Relaxed structures from a DFT study of the As vacancy at the Ga core of the 30° Shockley partial in GaAs (F-43m)

They can include metastable forms and reference structures, such as a clean host or a free molecule. Learned potentials proposed many of the starting structures, and made any amorphous part.

The defect in the dipole's cell (As287Ga288, charge -3), relaxed in r2SCAN:
575
Lattice="21.4436 -19.6645 0.9696 20.3312 19.6645 -0.8532 0 0 16.0337" pbc="T T T"
As 12.488 9.416 -0.341
Ga 28.721 10.217 -0.29
As 17.199 6.129 -0.178
As 24.155 6.111 -0.161
Ga 19.521 6.936 -0.151
Ga 26.463 6.924 -0.216
As 19.489 9.39 -0.156
As 26.426 9.38 -0.213
Ga 14.82 10.229 -0.217
Ga 21.805 10.201 -0.156
As 14.841 12.683 -0.183
Ga 17.268 3.679 -0.119
As 21.803 12.657 -0.116
Ga 17.168 13.49 -0.115
Ga 24.111 13.472 -0.148
As 24.136 15.928 -0.071
As 17.239 15.945 -0.027
Ga 19.565 16.77 -0.011
As 12.971 -0.456 0.141
Ga 15.219 0.412 0.051
Ga 12.987 -2.918 0.286
Ga 26.893 -2.905 0.295
As 29.262 -6.954 0.422
Ga 10.727 -6.308 0.469
As 10.756 -3.897 0.477
Ga 31.574 -3.406 0.451
As 8.39 -7.011 0.596
Ga 31.525 -5.893 0.631
Ga 6.097 -2.901 0.722
As 6.139 -0.426 0.862
Ga 33.87 -2.75 1.041
Ga 3.899 0.442 0.971
As 41.217 -0.429 1.108
Ga 38.918 0.399 1.176
As 4.216 2.884 1.206
As 34.217 -0.315 1.339
Ga 6.577 3.694 1.268
As 6.635 6.147 1.368
Ga 34.48 3.726 1.505
As 34.522 6.178 1.534
Ga 8.981 6.95 1.561
Ga 11.335 10.273 1.648
As 11.428 2.812 1.685
As 32.188 2.974 1.651
As 13.69 6.131 1.729
Ga 29.907 6.985 1.664
As 29.888 9.429 1.691
As 30.133 -0.707 1.774
As 9.583 -0.621 1.765
Ga 13.746 3.679 1.799
Ga 27.699 3.656 1.828
As 27.623 6.122 1.779
Ga 16.018 6.949 1.812
Ga 22.999 6.925 1.846
As 15.998 9.403 1.798
As 22.962 9.381 1.843
Ga 18.322 10.213 1.847
Ga 25.271 10.194 1.801
As 25.261 12.648 1.837
As 25.394 2.835 1.889
As 18.439 2.851 1.908
Ga 20.757 3.66 1.911
As 20.684 6.115 1.86
As 18.334 12.668 1.888
Ga 20.651 13.483 1.901
As 23.233 -0.432 2.029
Ga 25.554 0.369 1.969
As 20.706 15.94 1.985
Ga 23.019 16.771 1.963
As 16.281 -0.418 2.111
Ga 11.766 0.399 2.075
Ga 18.584 0.401 2.063
As 18.719 -16.796 2.214
Ga 21.026 -15.965 2.18
As 21.043 -3.69 2.182
As 28.284 -3.614 2.201
Ga 16.41 -2.871 2.213
Ga 23.367 -2.889 2.176
As 21.097 -13.51 2.253
Ga 16.488 -12.676 2.313
Ga 23.415 -12.687 2.262
As 16.496 -10.223 2.335
As 23.441 -10.235 2.288
Ga 18.805 -9.409 2.29
Ga 25.766 -9.406 2.33
As 18.784 -6.956 2.271
As 25.762 -6.963 2.302
Ga 21.1 -6.142 2.252
As 14.115 -3.706 2.306
Ga 32.095 0.599 2.293
Ga 14.153 -6.161 2.351
Ga 28.064 -6.031 2.357
Ga 9.554 -3.009 2.408
As 30.451 -10.25 2.487
Ga 11.872 -9.446 2.466
As 11.858 -7.001 2.495
As 32.783 -6.948 2.574
Ga 7.23 -6.204 2.615
As 7.249 -3.758 2.671
Ga 7.492 0.418 2.748
Ga 35.108 -6.13 2.78
As 35.218 -3.679 2.909
Ga 37.542 -2.903 2.976
As 2.831 -0.427 2.98
Ga 0.543 0.415 3.043
As 37.795 -0.442 3.172
Ga 35.512 0.38 3.291
As 7.795 2.83 3.26
As 35.617 2.869 3.475
Ga 10.17 3.596 3.61
As 10.165 6.075 3.599
Ga 33.37 6.974 3.556
Ga 31.074 3.811 3.66
As 31.046 6.238 3.668
Ga 12.499 6.932 3.715
As 12.499 9.394 3.675
Ga 28.734 10.217 3.715
Ga 29.008 0.209 3.771
As 28.864 2.76 3.778
As 14.929 2.853 3.847
As 17.191 6.122 3.831
As 24.164 6.111 3.845
Ga 26.471 6.933 3.787
As 26.431 9.39 3.794
Ga 14.824 10.226 3.796
As 14.843 12.684 3.826
As 21.926 2.842 3.922
Ga 24.237 3.65 3.885
Ga 17.259 3.669 3.893
Ga 19.515 6.934 3.858
As 19.489 9.389 3.851
Ga 21.806 10.204 3.852
As 21.814 12.663 3.891
Ga 17.171 13.485 3.902
Ga 24.126 13.483 3.859
As 24.179 15.944 3.935
As 26.667 -0.471 3.995
Ga 22.08 0.387 4.022
As 17.251 15.939 4.005
Ga 19.566 16.767 4.014
Ga 26.931 -2.939 4.096
As 19.774 -0.423 4.056
Ga 15.06 0.409 4.085
As 22.179 -16.786 4.177
Ga 17.571 -15.964 4.24
Ga 24.506 -15.95 4.186
As 17.577 -3.693 4.214
As 24.562 -3.699 4.192
Ga 19.884 -2.877 4.177
As 12.732 -0.435 4.198
As 17.636 -13.505 4.301
As 24.583 -13.496 4.268
Ga 19.942 -12.685 4.266
Ga 26.916 -12.67 4.331
As 19.96 -10.229 4.292
As 26.958 -10.214 4.346
Ga 22.277 -9.411 4.287
As 15.323 -6.968 4.34
As 22.26 -6.96 4.268
Ga 17.628 -6.146 4.277
Ga 24.586 -6.146 4.279
As 31.74 -3.591 4.281
Ga 12.938 -2.885 4.298
As 13.043 -10.25 4.436
Ga 15.342 -9.419 4.351
As 29.327 -6.902 4.379
Ga 29.295 -9.359 4.454
Ga 10.667 -6.144 4.487
As 10.634 -3.663 4.5
As 8.38 -6.997 4.604
Ga 31.686 -6.012 4.556
Ga 6.165 -2.902 4.724
As 6.415 -0.438 4.82
Ga 32.238 0.612 4.791
Ga 34.009 -2.934 4.942
Ga 4.086 0.417 4.942
As 41.159 -0.43 5.142
Ga 38.866 0.403 5.217
As 4.246 2.874 5.204
As 34.359 -0.469 5.282
Ga 6.594 3.685 5.261
As 6.647 6.143 5.364
Ga 34.495 3.746 5.489
As 34.525 6.19 5.545
As 32.224 2.945 5.611
Ga 8.988 6.946 5.56
As 11.387 2.787 5.717
As 13.681 6.107 5.75
Ga 29.901 6.986 5.694
As 29.885 9.43 5.708
Ga 11.341 10.251 5.657
Ga 13.728 3.649 5.822
Ga 27.704 3.62 5.763
As 27.625 6.097 5.771
Ga 16.013 6.935 5.823
Ga 22.999 6.923 5.847
As 15.999 9.391 5.808
As 22.96 9.379 5.85
Ga 25.268 10.191 5.808
As 30.237 -0.413 5.864
As 25.392 2.826 5.887
As 18.442 2.852 5.912
Ga 20.759 3.661 5.915
As 20.684 6.116 5.866
Ga 18.324 10.204 5.857
As 25.253 12.643 5.851
As 18.342 12.659 5.897
Ga 20.659 13.481 5.908
As 23.218 -0.435 6.048
Ga 18.6 0.402 6.031
Ga 25.532 0.361 5.984
As 20.723 15.938 5.993
Ga 23.033 16.777 5.961
As 16.304 -0.424 6.057
As 18.714 -16.793 6.228
Ga 21.025 -15.959 6.193
As 21.051 -3.69 6.193
As 28.113 -3.662 6.223
Ga 16.409 -2.877 6.205
Ga 23.38 -2.889 6.171
Ga 30.494 -2.855 6.208
As 21.099 -13.503 6.262
Ga 16.494 -12.673 6.32
Ga 23.418 -12.674 6.27
As 16.498 -10.221 6.348
As 23.452 -10.22 6.294
Ga 18.806 -9.408 6.302
Ga 25.782 -9.396 6.335
As 18.783 -6.955 6.286
As 25.788 -6.944 6.3
Ga 14.156 -6.166 6.344
Ga 21.099 -6.143 6.263
As 14.115 -3.712 6.283
Ga 11.626 0.387 6.273
Ga 11.87 -9.453 6.438
As 11.86 -7.008 6.435
Ga 28.134 -6.113 6.353
As 30.455 -10.25 6.49
As 32.807 -6.958 6.593
Ga 7.223 -6.216 6.634
Ga 9.519 -3.007 6.626
As 7.222 -3.775 6.718
Ga 35.136 -6.157 6.815
As 35.216 -3.703 6.944
As 2.873 -0.419 6.922
Ga 37.54 -2.889 6.994
Ga 0.58 0.417 7.003
Ga 7.349 0.439 6.95
As 37.696 -0.421 7.212
As 9.515 -0.614 7.257
Ga 35.378 0.424 7.321
As 7.757 2.857 7.289
As 35.592 2.889 7.481
Ga 10.149 3.612 7.633
Ga 31.09 3.704 7.645
As 10.155 6.087 7.611
Ga 33.362 6.986 7.566
As 31.065 6.166 7.665
Ga 12.494 6.934 7.727
As 12.499 9.399 7.69
Ga 28.72 10.215 7.723
Ga 29.029 0.393 7.835
As 28.821 2.851 7.798
As 17.199 6.129 7.842
As 24.157 6.105 7.849
Ga 26.466 6.914 7.781
As 26.426 9.373 7.795
Ga 14.833 10.211 7.808
As 14.861 12.666 7.849
As 14.952 2.849 7.857
As 21.922 2.839 7.928
Ga 24.236 3.646 7.887
Ga 17.268 3.678 7.898
Ga 19.521 6.935 7.867
As 19.489 9.388 7.864
Ga 21.805 10.2 7.862
As 21.803 12.656 7.905
Ga 17.186 13.482 7.909
Ga 24.111 13.473 7.871
As 26.714 -0.429 7.997
Ga 22.043 0.383 8.033
As 17.261 15.938 8.007
As 24.138 15.929 7.951
Ga 19.582 16.771 8.02
As 19.731 -0.422 8.068
Ga 15.219 0.411 8.069
As 22.191 -16.786 8.178
Ga 24.517 -15.953 8.185
As 17.56 -3.689 8.221
As 24.562 -3.688 8.201
Ga 19.871 -2.875 8.179
Ga 26.907 -2.881 8.197
As 12.97 -0.457 8.158
Ga 17.566 -15.97 8.251
As 17.632 -13.508 8.311
As 24.587 -13.498 8.268
Ga 19.942 -12.686 8.275
Ga 26.923 -12.684 8.333
As 19.966 -10.229 8.3
Ga 22.285 -9.408 8.295
As 22.276 -6.955 8.272
Ga 17.615 -6.143 8.287
Ga 24.607 -6.141 8.287
Ga 12.985 -2.919 8.303
As 13.021 -10.225 8.446
As 26.955 -10.225 8.354
Ga 15.33 -9.416 8.36
As 15.306 -6.962 8.351
As 29.303 -6.931 8.414
As 31.65 -3.594 8.413
Ga 29.294 -9.396 8.469
Ga 10.725 -6.309 8.485
Ga 31.642 -6.066 8.543
As 10.755 -3.898 8.492
As 8.388 -7.013 8.611
Ga 6.098 -2.901 8.742
Ga 33.996 -2.836 8.916
As 6.141 -0.426 8.88
Ga 3.902 0.444 8.99
As 41.218 -0.427 9.126
Ga 38.918 0.401 9.187
As 4.219 2.886 9.224
As 34.167 -0.382 9.309
Ga 6.58 3.694 9.286
As 6.637 6.149 9.387
Ga 34.482 3.732 9.52
As 34.519 6.18 9.55
Ga 8.983 6.943 9.579
As 11.429 2.81 9.703
As 32.185 2.981 9.673
Ga 29.907 6.984 9.674
As 29.887 9.428 9.705
Ga 11.331 10.268 9.664
As 9.584 -0.622 9.783
Ga 13.748 3.676 9.822
Ga 27.685 3.666 9.818
As 13.692 6.129 9.756
As 27.62 6.126 9.782
Ga 16.021 6.945 9.834
As 16.001 9.398 9.827
Ga 25.273 10.19 9.811
As 30.042 -0.421 9.926
As 25.386 2.839 9.899
As 18.44 2.85 9.923
Ga 20.759 3.658 9.925
As 20.686 6.113 9.876
Ga 23.002 6.921 9.858
As 22.964 9.378 9.858
Ga 18.325 10.209 9.869
As 25.262 12.645 9.851
As 18.335 12.665 9.917
Ga 20.653 13.481 9.923
As 23.22 -0.43 10.04
Ga 25.53 0.379 9.989
As 20.71 15.938 10.015
Ga 23.022 16.771 9.986
As 16.283 -0.419 10.127
Ga 11.768 0.398 10.092
Ga 18.587 0.401 10.076
As 18.723 -16.796 10.231
Ga 21.032 -15.962 10.197
As 21.042 -3.69 10.19
Ga 16.41 -2.872 10.227
Ga 23.363 -2.884 10.18
As 21.102 -13.506 10.269
Ga 16.489 -12.678 10.329
Ga 23.422 -12.682 10.278
As 23.449 -10.227 10.304
Ga 18.806 -9.41 10.305
Ga 25.779 -9.407 10.347
As 18.786 -6.957 10.286
As 25.773 -6.954 10.317
Ga 21.103 -6.143 10.266
As 14.114 -3.706 10.321
As 28.059 -3.677 10.28
As 16.496 -10.225 10.351
Ga 14.151 -6.161 10.367
Ga 28.109 -6.129 10.394
Ga 9.556 -3.01 10.425
Ga 30.398 -2.834 10.351
Ga 32.165 0.637 10.391
As 30.45 -10.251 10.51
Ga 11.87 -9.445 10.481
As 11.856 -7 10.511
As 32.785 -6.926 10.605
Ga 7.231 -6.204 10.631
As 7.251 -3.758 10.689
Ga 35.128 -6.15 10.809
Ga 7.494 0.418 10.766
As 35.174 -3.695 10.917
Ga 37.528 -2.903 10.985
As 2.831 -0.427 10.998
Ga 0.542 0.415 11.06
As 37.78 -0.444 11.179
Ga 35.486 0.347 11.285
As 7.796 2.83 11.278
As 35.607 2.846 11.479
Ga 10.171 3.595 11.627
As 10.164 6.076 11.617
Ga 33.372 6.981 11.574
Ga 31.078 3.831 11.687
As 31.045 6.253 11.684
Ga 12.492 6.947 11.732
As 12.483 9.419 11.703
Ga 28.734 10.218 11.729
As 28.827 2.868 11.815
Ga 26.468 6.938 11.798
As 26.431 9.393 11.806
Ga 14.816 10.231 11.817
Ga 28.896 0.387 11.936
As 21.925 2.842 11.938
As 14.932 2.85 11.866
Ga 17.262 3.666 11.911
Ga 24.234 3.652 11.907
As 17.195 6.119 11.851
As 24.163 6.111 11.859
Ga 19.519 6.931 11.876
As 19.493 9.386 11.871
Ga 21.81 10.201 11.869
As 14.823 12.69 11.869
As 21.817 12.66 11.91
Ga 17.157 13.487 11.923
Ga 24.129 13.48 11.876
As 26.615 -0.433 12.039
Ga 22.077 0.388 12.046
As 17.214 15.942 12.027
As 24.183 15.942 11.954
Ga 19.542 16.766 12.03
As 19.773 -0.423 12.071
Ga 15.063 0.407 12.102
As 22.18 -16.786 12.195
Ga 24.507 -15.951 12.204
As 17.576 -3.694 12.227
As 24.516 -3.696 12.212
Ga 19.883 -2.877 12.19
As 12.734 -0.435 12.215
Ga 17.565 -15.975 12.253
As 17.632 -13.512 12.317
As 24.581 -13.497 12.286
Ga 19.94 -12.689 12.282
As 19.959 -10.232 12.307
Ga 22.277 -9.412 12.304
As 22.262 -6.96 12.281
Ga 17.629 -6.146 12.292
Ga 24.589 -6.147 12.308
Ga 12.94 -2.884 12.315
Ga 26.843 -2.884 12.253
Ga 26.914 -12.675 12.351
As 26.95 -10.218 12.37
Ga 15.343 -9.417 12.367
As 15.323 -6.967 12.355
As 29.297 -6.922 12.437
As 13.044 -10.244 12.452
Ga 29.287 -9.387 12.488
Ga 10.667 -6.143 12.504
As 10.636 -3.662 12.518
As 31.612 -3.556 12.482
As 8.381 -6.995 12.619
Ga 31.632 -6.036 12.581
Ga 6.168 -2.902 12.742
As 6.415 -0.438 12.837
Ga 34.003 -2.865 12.939
Ga 32.218 0.626 12.877
Ga 4.086 0.416 12.959
As 41.148 -0.431 13.153
Ga 38.853 0.4 13.234
As 4.246 2.872 13.222
As 34.355 -0.435 13.317
Ga 6.593 3.684 13.278
As 6.645 6.141 13.384
Ga 34.497 3.744 13.5
As 32.218 2.967 13.64
As 34.527 6.19 13.559
Ga 8.987 6.948 13.579
As 11.387 2.788 13.734
Ga 29.901 6.999 13.715
As 29.886 9.439 13.725
Ga 11.314 10.316 13.675
Ga 13.728 3.653 13.835
Ga 27.675 3.676 13.818
As 13.679 6.114 13.761
As 27.614 6.136 13.797
Ga 16.012 6.939 13.838
As 15.995 9.395 13.825
Ga 25.271 10.189 13.826
As 30.173 -0.315 13.895
As 25.381 2.839 13.916
As 18.446 2.85 13.931
Ga 20.762 3.659 13.936
As 20.688 6.114 13.884
Ga 23.002 6.923 13.867
As 22.962 9.378 13.867
Ga 18.322 10.206 13.872
As 25.257 12.641 13.868
As 18.337 12.662 13.913
Ga 20.655 13.481 13.922
As 20.715 15.938 14.003
Ga 23.027 16.777 13.974
As 16.306 -0.425 14.074
As 23.206 -0.43 14.077
Ga 18.602 0.4 14.051
Ga 25.515 0.376 14.064
As 18.709 -16.796 14.243
Ga 21.02 -15.962 14.208
As 21.035 -3.691 14.209
Ga 16.413 -2.877 14.222
Ga 23.355 -2.884 14.211
As 21.094 -13.505 14.279
Ga 16.494 -12.673 14.336
Ga 23.413 -12.677 14.289
As 23.444 -10.223 14.313
Ga 18.806 -9.409 14.318
As 18.782 -6.956 14.301
As 25.773 -6.944 14.329
Ga 21.097 -6.143 14.281
As 14.118 -3.71 14.3
As 28.034 -3.641 14.281
Ga 11.627 0.388 14.289
As 16.497 -10.221 14.364
Ga 25.773 -9.397 14.362
Ga 14.158 -6.164 14.361
Ga 28.111 -6.098 14.42
Ga 30.35 -2.72 14.444
As 30.446 -10.249 14.519
Ga 11.873 -9.449 14.456
As 11.861 -7.005 14.452
Ga 9.522 -3.007 14.643
As 32.724 -6.877 14.674
Ga 7.225 -6.217 14.651
As 7.225 -3.775 14.735
Ga 35.076 -6.12 14.835
As 2.868 -0.42 14.936
As 35.097 -3.669 15.005
Ga 37.459 -2.895 15.007
Ga 0.571 0.413 15.017
Ga 7.349 0.439 14.966
As 37.698 -0.429 15.231
As 9.515 -0.613 15.273
As 7.757 2.857 15.306
Ga 35.4 0.434 15.377
As 35.596 2.9 15.493
Ga 10.148 3.615 15.649
As 10.154 6.09 15.627
Ga 33.367 6.989 15.584
Ga 31.082 3.726 15.681
As 31.067 6.183 15.683
Ga 12.489 6.95 15.732
As 28.81 2.892 15.822
As 14.952 2.85 15.871
Ga 24.235 3.653 15.921
As 26.743 -0.43 16.025
Ga 29.075 0.452 15.973
As 21.922 2.84 15.952
As 19.729 -0.422 16.09
Ga 22.041 0.383 16.067
As 22.183 -16.791 16.193
Ga 24.509 -15.959 16.201
As 17.56 -3.688 16.241
As 24.541 -3.682 16.223
Ga 19.87 -2.875 16.204
Ga 17.567 -15.964 16.267
As 17.632 -13.505 16.328
As 24.576 -13.509 16.286
Ga 19.94 -12.685 16.293
As 19.962 -10.23 16.317
Ga 22.279 -9.409 16.315
As 22.267 -6.957 16.29
Ga 17.617 -6.143 16.304
Ga 24.592 -6.133 16.32
Ga 26.909 -12.695 16.35
As 26.935 -10.244 16.375
Ga 15.333 -9.414 16.377
As 15.308 -6.961 16.367
As 13.025 -10.222 16.462
Ga 29.262 -9.395 16.49
